Relaxed surfaces of CdSiP2 (I-42d)

Miller indices refer to the conventional cell with roughly a = 5.7 Å, c = 10.5 Å. A slab's termination, or an adsorbate's site, needn't be the most stable one. Unless it was free, the lattice is the bulk crystal's, which may come from another functional.

A (110) slab (10 Cd, 20 P and 10 Si atoms), relaxed in r2SCAN with the first 16 atoms held:
40
Lattice="6.607 0 0 -1.6967 6.3854 0 0 0 32.8763" pbc="T T F"
P 3.38 2.247 13.231
Si 3.303 0 13.418
Cd -0.848 3.193 13.418
P -0.545 5.735 13.604
P 2.758 5.735 15.245
Si 0 0 15.431
Cd 2.455 3.193 15.431
P 0.076 2.247 15.618
P -0.772 5.44 17.259
Cd 3.303 0 17.445
Si -0.848 3.193 17.445
P 3.607 2.542 17.631
P 0.303 2.542 19.273
Cd 0 0 19.459
Si 2.455 3.193 19.459
P 2.531 5.44 19.645
P 2.649 5.795 6.885
P -0.152 2.292 7.438
Cd 2.177 3.436 7.681
Si 6.126 0.107 7.833
P -0.742 5.459 9.173
Cd 3.368 0.005 9.267
Si 5.729 3.196 9.358
P 3.584 2.537 9.607
P 0.276 2.558 11.209
Cd 0.004 0.018 11.414
Si 2.433 3.193 11.423
P 2.518 5.447 11.561
P 3.366 2.255 21.315
Si 3.281 0 21.453
Cd -0.845 3.211 21.462
P -0.572 5.751 21.667
P 2.736 5.729 23.269
Si 6.577 0.003 23.518
Cd 2.519 3.198 23.609
P 0.106 2.267 23.703
Si 5.278 3.299 25.044
Cd 3.026 0.244 25.195
P -1.001 5.485 25.438
P 3.498 2.602 25.991
